Relaxed structures: Pnma Ni2Si(001) on P4/nmm SrTiN2(001)

4 cells of Ni2Si(001) on 5 of SrTiN2(001), with [010] along [100]; the film is strained by +4.8% and −1.4% in the plane and −1.1% along its normal. The learned potential PET-MAD placed the film on the substrate, for up to three pairs of terminations. DFT then relaxed up to 6 Å on each side of the interface, with the rest of the substrate held and the rest of the film rigid, and the same atoms of each slab alone.

The interface (60 N, 64 Ni, 32 Si, 30 Sr and 30 Ti atoms), relaxed in r2SCAN+rVV10:
216
Lattice="3.877 0 0 0 19.3852 0 0 0 50.4" pbc="T T F"
Sr 0.007 1.942 7.604
Sr 0.007 5.819 7.604
Sr 0.007 9.696 7.604
Sr 0.007 13.573 7.604
Sr 0.007 17.45 7.604
N 1.942 0 7.761
N 1.942 3.877 7.761
N 1.942 7.754 7.761
N 1.942 11.631 7.761
N 1.942 15.508 7.761
Ti 1.94 0.003 9.576
Ti 1.94 3.88 9.576
Ti 1.94 7.757 9.576
Ti 1.94 11.634 9.576
Ti 1.94 15.511 9.576
N 3.875 0.002 10.236
N 1.935 1.941 10.238
N 3.875 3.879 10.236
N 1.935 5.818 10.238
N 3.875 7.756 10.236
N 1.935 9.695 10.238
N 3.875 11.633 10.236
N 1.935 13.572 10.238
N 3.875 15.51 10.236
N 1.935 17.449 10.238
Ti 0 1.94 10.894
Ti 0 5.817 10.894
Ti 0 9.694 10.894
Ti 0 13.571 10.894
Ti 0 17.448 10.894
N 0 1.939 12.722
N 0 5.816 12.722
N 0 9.693 12.722
N 0 13.57 12.722
N 0 17.447 12.722
Sr 1.939 0 12.829
Sr 1.939 3.877 12.829
Sr 1.939 7.754 12.829
Sr 1.939 11.631 12.829
Sr 1.939 15.508 12.829
Sr 0 1.939 15.318
Sr 0 5.816 15.318
Sr 0 9.693 15.318
Sr 0 13.57 15.318
Sr 0 17.447 15.318
N 1.939 0 15.425
N 1.939 3.877 15.425
N 1.939 7.754 15.425
N 1.939 11.631 15.425
N 1.939 15.508 15.425
Ti 1.939 0 17.253
Ti 1.939 3.877 17.253
Ti 1.939 7.754 17.253
Ti 1.939 11.631 17.253
Ti 1.939 15.508 17.253
N 0 0 17.92
N 1.939 1.939 17.92
N 0 3.877 17.92
N 1.939 5.816 17.92
N 0 7.754 17.92
N 1.939 9.693 17.92
N 0 11.631 17.92
N 1.939 13.57 17.92
N 0 15.508 17.92
N 1.939 17.447 17.92
Ti 0 1.939 18.586
Ti 0 5.816 18.586
Ti 0 9.693 18.586
Ti 0 13.57 18.586
Ti 0 17.447 18.586
N 0 1.939 20.414
N 0 5.816 20.414
N 0 9.693 20.414
N 0 13.57 20.414
N 0 17.447 20.414
Sr 1.939 0 20.521
Sr 1.939 3.877 20.521
Sr 1.939 7.754 20.521
Sr 1.939 11.631 20.521
Sr 1.939 15.508 20.521
Sr 0 1.939 23.011
Sr 0 5.816 23.011
Sr 0 9.693 23.011
Sr 0 13.57 23.011
Sr 0 17.447 23.011
N 1.939 0 23.117
N 1.939 3.877 23.117
N 1.939 7.754 23.117
N 1.939 11.631 23.117
N 1.939 15.508 23.117
Ti 1.939 0.013 24.941
Ti 1.939 7.739 24.93
Ti 1.939 11.637 24.927
Ti 1.939 15.517 24.931
Ti 1.939 3.877 24.973
N 1.939 9.654 25.55
N 1.939 13.574 25.541
N 0 0.061 25.573
N 0 7.694 25.58
N 0 11.619 25.565
N 0 15.535 25.575
N 1.939 17.488 25.554
N 1.939 1.968 25.683
N 0 3.881 25.686
N 1.939 5.795 25.715
Ti 0 9.696 26.219
Ti 0 13.578 26.235
Ti 0 17.464 26.242
Ti 0 1.909 26.334
Ti 0 5.833 26.347
Sr 1.939 7.877 28.035
N 0.001 9.608 28.017
N 0.001 13.558 28.026
N 0.001 17.523 28.044
N 0.001 1.835 28.22
Sr 1.939 3.934 28.234
Sr 1.939 11.602 28.213
N 0.001 5.908 28.259
Sr 1.939 15.481 28.278
Sr 1.939 19.319 28.331
Ni 0.001 9.105 29.944
Ni 0.001 13.479 29.928
Ni 0.001 17.612 29.906
Si 0.001 2.049 30.01
Si 0.001 6.534 30.049
Ni 0.001 4.301 30.43
Si 0.001 11.232 30.63
Si 0 15.574 30.72
Ni 1.939 2.654 31.049
Ni 1.939 7.482 30.981
Ni 1.939 12.317 31.229
Ni 1.939 17.05 31.231
Ni 1.937 0.198 31.419
Ni 1.939 5.132 31.574
Ni 1.939 9.936 31.56
Ni 1.939 14.712 31.751
Si 3.876 18.49 32.076
Si 0.001 8.679 32.191
Si 0.001 13.445 32.289
Ni 3.876 1.516 32.471
Si 0 3.841 32.494
Ni 0.001 6.395 32.569
Ni 0.001 11.211 32.811
Ni 0 16.274 32.789
Ni 1.939 8.108 33.422
Ni 1.939 3.258 33.499
Ni 1.938 17.954 33.468
Ni 1.939 12.923 33.559
Si 1.938 0.984 33.73
Si 1.939 5.851 33.81
Si 1.939 10.609 33.847
Si 1.939 15.647 33.869
Ni 3.877 19.228 34.445
Ni 0.001 9.459 34.506
Ni 0.001 14.377 34.478
Ni 0.001 4.705 34.561
Ni 0 2.251 35.024
Ni 0 7.094 35.068
Ni 0 11.947 35.122
Ni 0 16.821 35.136
Si 1.939 3.416 35.76
Si 1.939 8.262 35.76
Si 1.939 13.109 35.76
Si 1.939 17.955 35.76
Ni 1.939 0.877 36.111
Ni 1.939 5.724 36.111
Ni 1.939 10.57 36.111
Ni 1.939 15.416 36.111
Ni 0 4.06 36.938
Ni 0 8.907 36.938
Ni 0 13.753 36.938
Ni 0 18.599 36.938
Si 3.876 1.522 37.286
Si 3.876 6.369 37.286
Si 3.876 11.215 37.286
Si 3.876 16.061 37.286
Ni 1.938 2.672 37.967
Ni 1.938 7.518 37.967
Ni 1.938 12.364 37.967
Ni 1.938 17.21 37.967
Ni 1.94 0.248 38.496
Ni 1.94 5.095 38.496
Ni 1.94 9.941 38.496
Ni 1.94 14.787 38.496
Si 0.003 3.97 39.247
Si 0.003 8.816 39.247
Si 0.003 13.662 39.247
Si 0.003 18.509 39.247
Ni 0.002 1.641 39.553
Ni 0.002 6.487 39.553
Ni 0.002 11.334 39.553
Ni 0.002 16.18 39.553
Ni 1.94 3.349 40.354
Ni 1.94 8.195 40.354
Ni 1.94 13.042 40.354
Ni 1.94 17.888 40.354
Si 1.942 1.011 40.668
Si 1.942 5.857 40.668
Si 1.942 10.703 40.668
Si 1.942 15.549 40.668
Ni 0.002 4.7 41.563
Ni 0.002 9.546 41.563
Ni 0.002 14.393 41.563
Ni 0.002 19.239 41.563
Ni 0.004 2.317 41.933
Ni 0.004 7.163 41.933
Ni 0.004 12.009 41.933
Ni 0.004 16.855 41.933
Si 1.943 3.479 42.623
Si 1.943 8.325 42.623
Si 1.943 13.171 42.623
Si 1.943 18.018 42.623
Ni 1.943 0.992 42.821
Ni 1.943 5.839 42.821
Ni 1.943 10.685 42.821
Ni 1.943 15.531 42.821

The strained slab of Pnma Ni2Si(001) alone (64 Ni and 32 Si atoms), relaxed in r2SCAN+rVV10:
96
Lattice="3.877 0 0 0 19.3852 0 0 0 25.6" pbc="T T F"
Ni 0.001 4.036 6.48
Ni 0.001 8.882 6.48
Ni 0.001 13.728 6.48
Ni 0.001 18.575 6.48
Si 0.001 1.525 6.697
Si 0.001 6.371 6.697
Si 0.001 11.217 6.697
Si 0.001 16.064 6.697
Ni 1.939 2.681 7.358
Ni 1.939 7.527 7.358
Ni 1.939 12.373 7.358
Ni 1.939 17.22 7.359
Ni 1.939 0.297 7.759
Ni 1.939 5.143 7.759
Ni 1.939 9.989 7.759
Ni 1.939 14.835 7.759
Si 0 3.926 8.631
Si 0 8.772 8.63
Si 0 13.619 8.63
Si 0 18.465 8.63
Ni 0.001 1.615 8.97
Ni 0.001 6.461 8.97
Ni 0.001 11.307 8.97
Ni 0.001 16.153 8.97
Ni 1.939 3.296 9.751
Ni 1.939 8.143 9.751
Ni 1.939 12.989 9.751
Ni 1.939 17.835 9.751
Si 1.939 0.992 10.085
Si 1.939 5.839 10.085
Si 1.939 10.685 10.085
Si 1.939 15.531 10.085
Ni 0.001 4.697 10.794
Ni 0.001 9.543 10.794
Ni 0.001 14.389 10.794
Ni 0.001 19.236 10.794
Ni 3.877 2.279 11.368
Ni 3.877 7.125 11.368
Ni 3.877 11.972 11.368
Ni 3.877 16.818 11.368
Si 1.938 3.429 12.037
Si 1.938 8.275 12.037
Si 1.938 13.121 12.037
Si 1.938 17.967 12.037
Ni 1.938 0.89 12.388
Ni 1.938 5.736 12.388
Ni 1.938 10.582 12.388
Ni 1.938 15.429 12.388
Ni 3.876 4.073 13.215
Ni 3.876 8.919 13.215
Ni 3.876 13.765 13.215
Ni 3.876 18.612 13.215
Si 3.875 1.535 13.563
Si 3.875 6.381 13.563
Si 3.875 11.227 13.563
Si 3.875 16.073 13.563
Ni 1.937 2.684 14.245
Ni 1.937 7.53 14.245
Ni 1.937 12.377 14.245
Ni 1.937 17.223 14.245
Ni 1.939 0.261 14.773
Ni 1.939 5.107 14.773
Ni 1.939 9.953 14.773
Ni 1.939 14.8 14.773
Si 0.002 3.982 15.524
Si 0.002 8.828 15.524
Si 0.002 13.675 15.524
Si 0.002 18.521 15.524
Ni 0.001 1.654 15.83
Ni 0.001 6.5 15.83
Ni 0.001 11.346 15.83
Ni 0.001 16.192 15.83
Ni 1.94 3.362 16.631
Ni 1.94 8.208 16.631
Ni 1.94 13.054 16.631
Ni 1.94 17.9 16.631
Si 1.941 1.023 16.945
Si 1.941 5.869 16.945
Si 1.941 10.716 16.945
Si 1.941 15.562 16.945
Ni 0.002 4.712 17.84
Ni 0.002 9.559 17.84
Ni 0.002 14.405 17.84
Ni 0.002 19.251 17.84
Ni 0.003 2.329 18.21
Ni 0.003 7.175 18.21
Ni 0.003 12.022 18.21
Ni 0.003 16.868 18.21
Si 1.942 3.491 18.901
Si 1.942 8.338 18.901
Si 1.942 13.184 18.901
Si 1.942 18.03 18.901
Ni 1.942 1.005 19.098
Ni 1.942 5.851 19.098
Ni 1.942 10.697 19.098
Ni 1.942 15.544 19.098

The interface (60 N, 64 Ni, 32 Si, 30 Sr and 30 Ti atoms), relaxed in r2SCAN+rVV10:
216
Lattice="3.877 0 0 0 19.3852 0 0 0 50.4" pbc="T T F"
Sr 0.007 1.942 7.604
Sr 0.007 5.819 7.604
Sr 0.007 9.696 7.604
Sr 0.007 13.573 7.604
Sr 0.007 17.45 7.604
N 1.942 0 7.761
N 1.942 3.877 7.761
N 1.942 7.754 7.761
N 1.942 11.631 7.761
N 1.942 15.508 7.761
Ti 1.94 0.003 9.576
Ti 1.94 3.88 9.576
Ti 1.94 7.757 9.576
Ti 1.94 11.634 9.576
Ti 1.94 15.511 9.576
N 3.875 0.002 10.236
N 1.935 1.941 10.238
N 3.875 3.879 10.236
N 1.935 5.818 10.238
N 3.875 7.756 10.236
N 1.935 9.695 10.238
N 3.875 11.633 10.236
N 1.935 13.572 10.238
N 3.875 15.51 10.236
N 1.935 17.449 10.238
Ti 0 1.94 10.894
Ti 0 5.817 10.894
Ti 0 9.694 10.894
Ti 0 13.571 10.894
Ti 0 17.448 10.894
N 0 1.939 12.722
N 0 5.816 12.722
N 0 9.693 12.722
N 0 13.57 12.722
N 0 17.447 12.722
Sr 1.939 0 12.829
Sr 1.939 3.877 12.829
Sr 1.939 7.754 12.829
Sr 1.939 11.631 12.829
Sr 1.939 15.508 12.829
Sr 0 1.939 15.318
Sr 0 5.816 15.318
Sr 0 9.693 15.318
Sr 0 13.57 15.318
Sr 0 17.447 15.318
N 1.939 0 15.425
N 1.939 3.877 15.425
N 1.939 7.754 15.425
N 1.939 11.631 15.425
N 1.939 15.508 15.425
Ti 1.939 0 17.253
Ti 1.939 3.877 17.253
Ti 1.939 7.754 17.253
Ti 1.939 11.631 17.253
Ti 1.939 15.508 17.253
N 0 0 17.92
N 1.939 1.939 17.92
N 0 3.877 17.92
N 1.939 5.816 17.92
N 0 7.754 17.92
N 1.939 9.693 17.92
N 0 11.631 17.92
N 1.939 13.57 17.92
N 0 15.508 17.92
N 1.939 17.447 17.92
Ti 0 1.939 18.586
Ti 0 5.816 18.586
Ti 0 9.693 18.586
Ti 0 13.57 18.586
Ti 0 17.447 18.586
N 0 1.939 20.414
N 0 5.816 20.414
N 0 9.693 20.414
N 0 13.57 20.414
N 0 17.447 20.414
Sr 1.939 0 20.521
Sr 1.939 3.877 20.521
Sr 1.939 7.754 20.521
Sr 1.939 11.631 20.521
Sr 1.939 15.508 20.521
Sr 0 1.939 23.011
Sr 0 5.816 23.011
Sr 0 9.693 23.011
Sr 0 13.57 23.011
Sr 0 17.447 23.011
N 1.939 0 23.117
N 1.939 3.877 23.117
N 1.939 7.754 23.117
N 1.939 11.631 23.117
N 1.939 15.508 23.117
Ti 1.939 0 24.941
Ti 1.939 3.861 24.925
Ti 1.939 7.745 24.943
Ti 1.939 11.644 24.949
Ti 1.939 15.518 24.942
N 0 3.875 25.529
N 0 0 25.595
N 1.939 1.939 25.599
N 1.939 5.799 25.607
N 0 7.731 25.608
N 1.939 9.693 25.558
N 0.001 11.651 25.616
N 1.939 13.583 25.639
N 0 15.506 25.595
N 1.939 17.446 25.605
Ti 0 5.748 26.238
Ti 0.001 9.695 26.239
Ti 0 1.933 26.263
Ti 0.001 13.616 26.296
Ti 0.001 17.47 26.285
N 3.876 2.006 28.077
N 0 5.573 28.088
N 0.001 9.686 28.074
N 0.002 17.446 28.113
Sr 1.938 3.723 28.196
N 0.002 13.698 28.169
Sr 1.94 15.679 28.199
Sr 1.937 0.026 28.255
Sr 1.94 7.672 28.277
Sr 1.94 11.743 28.327
Si 0 5.562 29.845
Si 0.002 9.652 29.844
Si 0.002 13.882 29.968
Ni 3.874 2.293 30.075
Ni 0.002 17.436 30.072
Si 3.871 0.187 30.626
Ni 0.002 7.54 30.663
Ni 0.003 11.705 30.789
Ni 1.939 5.717 31.035
Ni 1.941 10.137 31.034
Ni 1.941 14.768 30.992
Ni 1.933 0.897 31.37
Si 1.938 3.108 31.389
Si 1.945 17.17 31.442
Si 1.941 7.91 31.691
Si 1.942 12.43 31.669
Ni 0 4.214 31.775
Ni 0.004 13.679 32.323
Ni 0.003 9.104 32.401
Ni 0.024 18.477 32.441
Ni 0.006 16.117 32.593
Ni 3.875 1.715 32.719
Ni 0.004 6.508 32.856
Ni 0.005 11.373 33.155
Si 1.942 5.26 33.368
Si 1.944 15.043 33.355
Si 1.943 10.14 33.503
Si 1.943 0.42 33.553
Ni 1.94 2.998 33.754
Ni 1.954 17.471 33.788
Ni 1.943 7.851 33.893
Ni 1.943 12.831 33.887
Ni 0.004 4.695 34.597
Ni 0.005 14.566 34.642
Ni 0.005 19.297 34.705
Ni 0.006 9.524 34.775
Si 0.004 2.437 34.994
Si 0.005 7.273 35.043
Si 0.011 16.987 34.958
Si 0.005 12.332 35.129
Ni 1.944 1.282 35.701
Ni 1.944 6.128 35.701
Ni 1.944 10.975 35.701
Ni 1.944 15.821 35.701
Ni 1.945 3.704 36.269
Ni 1.945 8.55 36.269
Ni 1.945 13.397 36.269
Ni 1.945 18.243 36.269
Si 0.005 0.006 36.952
Si 0.005 4.853 36.952
Si 0.005 9.699 36.952
Si 0.005 14.545 36.952
Ni 0.006 2.314 37.303
Ni 0.006 7.16 37.303
Ni 0.006 12.007 37.303
Ni 0.006 16.853 37.303
Ni 1.943 0.624 38.122
Ni 1.943 5.471 38.122
Ni 1.943 10.317 38.122
Ni 1.943 15.163 38.122
Si 1.943 2.923 38.433
Si 1.943 7.77 38.433
Si 1.943 12.616 38.433
Si 1.943 17.462 38.433
Ni 0.003 4.111 39.168
Ni 0.003 8.957 39.168
Ni 0.003 13.804 39.168
Ni 0.003 18.65 39.168
Ni 0.003 1.683 39.733
Ni 0.003 6.529 39.733
Ni 0.003 11.376 39.733
Ni 0.003 16.222 39.733
Si 1.943 0.492 40.393
Si 1.943 5.338 40.393
Si 1.943 10.184 40.393
Si 1.943 15.031 40.393
Ni 1.941 3.072 40.64
Ni 1.941 7.918 40.64
Ni 1.941 12.765 40.64
Ni 1.941 17.611 40.64
Ni 0.005 4.803 41.626
Ni 0.005 9.649 41.626
Ni 0.005 14.495 41.626
Ni 0.005 19.342 41.626
Si 0.005 2.531 42.1
Si 0.005 7.377 42.1
Si 0.005 12.224 42.1
Si 0.005 17.07 42.1
Ni 1.944 1.331 42.459
Ni 1.944 6.178 42.459
Ni 1.944 11.024 42.459
Ni 1.944 15.87 42.459
Ni 1.942 3.781 42.843
Ni 1.942 8.627 42.843
Ni 1.942 13.473 42.843
Ni 1.942 18.319 42.843

The strained slab of Pnma Ni2Si(001) alone (64 Ni and 32 Si atoms), relaxed in r2SCAN+rVV10:
96
Lattice="3.877 0 0 0 19.3852 0 0 0 25.92" pbc="T T F"
Si 0.005 4.832 6.613
Si 0.005 9.678 6.613
Si 0.005 14.525 6.613
Si 0.005 19.371 6.613
Ni 0.005 2.353 6.913
Ni 0.005 7.2 6.913
Ni 0.004 12.046 6.913
Ni 0.004 16.892 6.913
Ni 1.943 0.737 7.652
Ni 1.943 5.583 7.652
Ni 1.943 10.43 7.652
Ni 1.943 15.276 7.652
Si 1.943 3.052 7.891
Si 1.943 7.899 7.891
Si 1.943 12.745 7.891
Si 1.943 17.591 7.891
Ni 0.004 4.067 8.75
Ni 0.004 8.913 8.75
Ni 0.004 13.759 8.75
Ni 0.004 18.606 8.75
Ni 0.005 1.628 9.276
Ni 0.005 6.474 9.276
Ni 0.005 11.32 9.276
Ni 0.005 16.167 9.276
Si 1.943 0.442 9.925
Si 1.943 5.288 9.925
Si 1.943 10.135 9.925
Si 1.943 14.981 9.925
Ni 1.943 2.998 10.224
Ni 1.943 7.844 10.224
Ni 1.943 12.691 10.224
Ni 1.943 17.537 10.224
Ni 0.005 4.735 11.131
Ni 0.004 9.581 11.131
Ni 0.004 14.428 11.131
Ni 0.004 19.274 11.131
Si 0.004 2.465 11.441
Si 0.004 7.312 11.441
Si 0.004 12.158 11.441
Si 0.004 17.004 11.441
Ni 1.943 1.274 12.123
Ni 1.943 6.121 12.123
Ni 1.943 10.967 12.123
Ni 1.943 15.813 12.123
Ni 1.943 3.696 12.691
Ni 1.943 8.542 12.691
Ni 1.943 13.389 12.691
Ni 1.943 18.235 12.691
Si 0.004 -0.002 13.373
Si 0.004 4.845 13.373
Si 0.004 9.691 13.373
Si 0.004 14.537 13.373
Ni 0.004 2.306 13.724
Ni 0.004 7.152 13.724
Ni 0.004 11.999 13.724
Ni 0.004 16.845 13.724
Ni 1.942 0.617 14.544
Ni 1.942 5.463 14.544
Ni 1.942 10.309 14.544
Ni 1.942 15.155 14.544
Si 1.942 2.915 14.855
Si 1.942 7.762 14.855
Si 1.942 12.608 14.855
Si 1.942 17.454 14.855
Ni 0.001 4.103 15.589
Ni 0.001 8.949 15.589
Ni 0.001 13.796 15.589
Ni 0.001 18.642 15.589
Ni 0.001 1.675 16.155
Ni 0.001 6.521 16.155
Ni 0.001 11.368 16.155
Ni 0.001 16.214 16.155
Si 1.942 0.484 16.815
Si 1.942 5.33 16.815
Si 1.942 10.176 16.815
Si 1.942 15.023 16.815
Ni 1.94 3.064 17.062
Ni 1.94 7.91 17.062
Ni 1.94 12.757 17.062
Ni 1.94 17.603 17.062
Ni 0.003 4.795 18.048
Ni 0.003 9.641 18.048
Ni 0.003 14.488 18.048
Ni 0.003 19.334 18.048
Si 0.004 2.523 18.522
Si 0.004 7.37 18.522
Si 0.004 12.216 18.522
Si 0.004 17.062 18.522
Ni 1.942 1.323 18.881
Ni 1.942 6.17 18.881
Ni 1.942 11.016 18.881
Ni 1.942 15.862 18.881
Ni 1.941 3.773 19.265
Ni 1.941 8.619 19.265
Ni 1.941 13.465 19.265
Ni 1.941 18.312 19.265

The interface (60 N, 64 Ni, 32 Si, 30 Sr and 30 Ti atoms), relaxed in r2SCAN+rVV10:
216
Lattice="3.877 0 0 0 19.3852 0 0 0 50.4" pbc="T T F"
Sr 0.007 1.942 7.364
Sr 0.007 5.819 7.364
Sr 0.007 9.696 7.364
Sr 0.007 13.573 7.364
Sr 0.007 17.45 7.364
N 1.942 0 7.521
N 1.942 3.877 7.521
N 1.942 7.754 7.521
N 1.942 11.631 7.521
N 1.942 15.508 7.521
Ti 1.94 0.003 9.336
Ti 1.94 3.88 9.336
Ti 1.94 7.757 9.336
Ti 1.94 11.634 9.336
Ti 1.94 15.511 9.336
N 3.875 0.002 9.996
N 1.935 1.941 9.998
N 3.875 3.879 9.996
N 1.935 5.818 9.998
N 3.875 7.756 9.996
N 1.935 9.695 9.998
N 3.875 11.633 9.996
N 1.935 13.572 9.998
N 3.875 15.51 9.996
N 1.935 17.449 9.998
Ti 0 1.94 10.654
Ti 0 5.817 10.654
Ti 0 9.694 10.654
Ti 0 13.571 10.654
Ti 0 17.448 10.654
N 0 1.939 12.482
N 0 5.816 12.482
N 0 9.693 12.482
N 0 13.57 12.482
N 0 17.447 12.482
Sr 1.939 0 12.588
Sr 1.939 3.877 12.588
Sr 1.939 7.754 12.588
Sr 1.939 11.631 12.588
Sr 1.939 15.508 12.588
Sr 0 1.939 15.078
Sr 0 5.816 15.078
Sr 0 9.693 15.078
Sr 0 13.57 15.078
Sr 0 17.447 15.078
N 1.939 0 15.185
N 1.939 3.877 15.185
N 1.939 7.754 15.185
N 1.939 11.631 15.185
N 1.939 15.508 15.185
Ti 1.939 0 17.013
Ti 1.939 3.877 17.013
Ti 1.939 7.754 17.013
Ti 1.939 11.631 17.013
Ti 1.939 15.508 17.013
N 0 0 17.679
N 1.939 1.939 17.679
N 0 3.877 17.679
N 1.939 5.816 17.679
N 0 7.754 17.679
N 1.939 9.693 17.679
N 0 11.631 17.679
N 1.939 13.57 17.679
N 0 15.508 17.679
N 1.939 17.447 17.679
Ti 0 1.939 18.346
Ti 0 5.816 18.346
Ti 0 9.693 18.346
Ti 0 13.57 18.346
Ti 0 17.447 18.346
N 0 1.939 20.174
N 0 5.816 20.174
N 0 9.693 20.174
N 0 13.57 20.174
N 0 17.447 20.174
Sr 1.939 0 20.28
Sr 1.939 3.877 20.28
Sr 1.939 7.754 20.28
Sr 1.939 11.631 20.28
Sr 1.939 15.508 20.28
Sr 0 1.939 22.77
Sr 0 5.816 22.77
Sr 0 9.693 22.77
Sr 0 13.57 22.77
Sr 0 17.447 22.77
N 1.939 0 22.877
N 1.939 3.877 22.877
N 1.939 7.754 22.877
N 1.939 11.631 22.877
N 1.939 15.508 22.877
Ti 1.938 -0.001 24.698
Ti 1.938 3.871 24.674
Ti 1.938 7.768 24.684
Ti 1.938 11.633 24.724
Ti 1.938 15.506 24.721
N 1.938 1.929 25.335
N 0 3.855 25.27
N 1.938 5.822 25.268
N 0 7.784 25.331
N 0 0.002 25.374
N 1.938 9.701 25.417
N 0 11.63 25.423
N 1.938 13.571 25.384
N 0 15.511 25.408
N 1.938 17.45 25.383
Ti 0 5.795 25.915
Ti 0 1.981 25.996
Ti 0 9.661 26.083
Ti 0 13.569 26.102
Ti 0 17.471 26.067
N 0 5.768 27.68
N 3.877 2.03 27.818
Sr 1.938 0.122 27.912
Sr 1.938 7.575 27.854
N 3.877 9.552 27.93
N 3.877 13.588 27.94
N 3.877 17.582 27.902
Sr 1.938 4.017 28.019
Sr 1.938 11.472 28.066
Sr 1.938 15.557 28.113
Ni 3.876 1.956 29.667
Ni 3.877 9.146 29.849
Ni 3.877 13.558 29.843
Ni 3.876 17.955 29.774
Si 1.938 2.653 30.82
Si 1.938 8.087 30.766
Si 1.938 12.746 30.801
Si 1.938 17.374 30.808
Ni 1.937 0.391 31.002
Ni 1.938 5.693 31.131
Ni 1.938 10.426 31.107
Ni 1.938 15.093 31.122
Ni 3.876 7.263 31.747
Ni 3.876 11.958 31.847
Ni 3.876 16.65 31.911
Ni 3.876 2.021 32.009
Si 3.876 19.125 31.985
Si 3.876 4.967 32.143
Si 3.876 9.681 32.144
Si 3.876 14.373 32.096
Ni 1.938 3.744 32.798
Ni 1.938 8.585 32.984
Ni 1.938 13.394 33.003
Ni 1.937 18.217 32.961
Ni 1.937 1.276 33.45
Ni 1.937 6.157 33.508
Ni 1.937 10.999 33.504
Ni 1.937 15.824 33.492
Si 3.876 7.326 34.098
Si 3.876 12.172 34.142
Si 3.876 2.469 34.177
Si 3.876 17.021 34.158
Ni 3.876 4.739 34.434
Ni 3.876 14.452 34.427
Ni 3.876 19.316 34.375
Ni 3.876 9.592 34.451
Ni 1.937 3.044 35.296
Ni 1.937 7.87 35.345
Ni 1.937 17.573 35.336
Ni 1.937 12.718 35.353
Si 1.937 0.458 35.638
Si 1.937 5.304 35.638
Si 1.937 10.15 35.638
Si 1.937 14.996 35.638
Ni 3.876 1.607 36.32
Ni 3.876 6.453 36.32
Ni 3.876 11.3 36.32
Ni 3.876 16.146 36.32
Ni 3.874 4.032 36.894
Ni 3.874 8.878 36.894
Ni 3.874 13.724 36.894
Ni 3.874 18.57 36.894
Si 1.937 2.884 37.575
Si 1.937 7.73 37.575
Si 1.937 12.576 37.575
Si 1.937 17.422 37.575
Ni 1.937 0.575 37.922
Ni 1.937 5.421 37.922
Ni 1.937 10.267 37.922
Ni 1.937 15.113 37.922
Ni 3.875 2.269 38.735
Ni 3.875 7.116 38.735
Ni 3.875 11.962 38.735
Ni 3.875 16.808 38.735
Si 3.876 4.831 39.122
Si 3.876 9.677 39.122
Si 3.876 14.524 39.122
Si 3.876 19.37 39.122
Ni 1.936 3.655 39.775
Ni 1.936 8.501 39.775
Ni 1.936 13.348 39.775
Ni 1.936 18.194 39.775
Ni 1.936 1.229 40.297
Ni 1.936 6.075 40.297
Ni 1.936 10.921 40.297
Ni 1.936 15.768 40.297
Si 3.876 2.43 40.987
Si 3.876 7.276 40.987
Si 3.876 12.122 40.987
Si 3.876 16.969 40.987
Ni 3.874 4.646 41.433
Ni 3.874 9.492 41.433
Ni 3.874 14.339 41.433
Ni 3.874 19.185 41.433
Ni 1.936 3.05 42.184
Ni 1.936 7.896 42.184
Ni 1.936 12.743 42.184
Ni 1.936 17.589 42.184
Si 1.933 0.551 42.548
Si 1.933 5.398 42.548
Si 1.933 10.244 42.548
Si 1.933 15.09 42.548
Ni 3.872 1.658 43.049
Ni 3.872 6.504 43.049
Ni 3.872 11.351 43.049
Ni 3.872 16.197 43.049

The strained slab of Pnma Ni2Si(001) alone (64 Ni and 32 Si atoms), relaxed in r2SCAN+rVV10:
96
Lattice="3.877 0 0 0 19.3852 0 0 0 25.92" pbc="T T F"
Ni 3.874 4.12 6.522
Ni 3.874 8.966 6.522
Ni 3.874 13.812 6.522
Ni 3.874 18.658 6.523
Si 1.935 2.998 6.995
Si 1.935 7.844 6.995
Si 1.936 12.691 6.995
Si 1.936 17.536 6.995
Ni 1.936 0.686 7.394
Ni 1.936 5.532 7.394
Ni 1.936 10.378 7.394
Ni 1.936 15.224 7.394
Ni 3.874 2.28 8.154
Ni 3.874 7.126 8.155
Ni 3.875 11.972 8.155
Ni 3.874 16.818 8.155
Si 3.874 0.062 8.572
Si 3.874 4.907 8.571
Si 3.875 9.753 8.571
Si 3.875 14.599 8.571
Ni 1.936 3.697 9.264
Ni 1.937 8.543 9.264
Ni 1.937 13.389 9.264
Ni 1.935 18.236 9.264
Ni 1.935 1.282 9.806
Ni 1.935 6.129 9.806
Ni 1.935 10.975 9.806
Ni 1.936 15.821 9.806
Si 3.873 2.478 10.447
Si 3.874 7.324 10.447
Si 3.874 12.17 10.447
Si 3.874 17.016 10.447
Ni 3.874 4.739 10.823
Ni 3.874 9.585 10.822
Ni 3.874 14.431 10.822
Ni 3.874 19.277 10.823
Ni 1.935 3.034 11.668
Ni 1.935 7.88 11.668
Ni 1.935 12.726 11.668
Ni 1.935 17.573 11.668
Si 1.936 0.479 11.988
Si 1.936 5.325 11.988
Si 1.936 10.171 11.988
Si 1.936 15.018 11.988
Ni 3.874 1.628 12.669
Ni 3.874 6.474 12.669
Ni 3.874 11.321 12.669
Ni 3.874 16.167 12.669
Ni 3.873 4.053 13.243
Ni 3.873 8.899 13.243
Ni 3.873 13.745 13.243
Ni 3.873 18.592 13.243
Si 1.935 2.905 13.924
Si 1.935 7.751 13.924
Si 1.935 12.597 13.924
Si 1.935 17.444 13.924
Ni 1.935 0.596 14.272
Ni 1.935 5.442 14.272
Ni 1.935 10.288 14.272
Ni 1.935 15.135 14.272
Ni 3.873 2.29 15.085
Ni 3.873 7.137 15.085
Ni 3.873 11.983 15.085
Ni 3.873 16.829 15.085
Si 3.874 0.006 15.471
Si 3.874 4.852 15.471
Si 3.874 9.698 15.471
Si 3.874 14.545 15.471
Ni 1.934 3.676 16.124
Ni 1.934 8.523 16.124
Ni 1.934 13.369 16.124
Ni 1.934 18.215 16.124
Ni 1.934 1.25 16.647
Ni 1.934 6.096 16.647
Ni 1.934 10.942 16.647
Ni 1.934 15.789 16.647
Si 3.874 2.451 17.337
Si 3.874 7.297 17.337
Si 3.874 12.144 17.337
Si 3.874 16.99 17.337
Ni 3.872 4.667 17.782
Ni 3.872 9.514 17.782
Ni 3.872 14.36 17.782
Ni 3.872 19.206 17.782
Ni 1.934 3.071 18.533
Ni 1.934 7.918 18.533
Ni 1.934 12.764 18.533
Ni 1.934 17.61 18.533
Si 1.931 0.573 18.897
Si 1.931 5.419 18.897
Si 1.931 10.265 18.897
Si 1.931 15.112 18.897
Ni 3.87 1.679 19.398
Ni 3.87 6.526 19.398
Ni 3.87 11.372 19.398
Ni 3.87 16.218 19.398
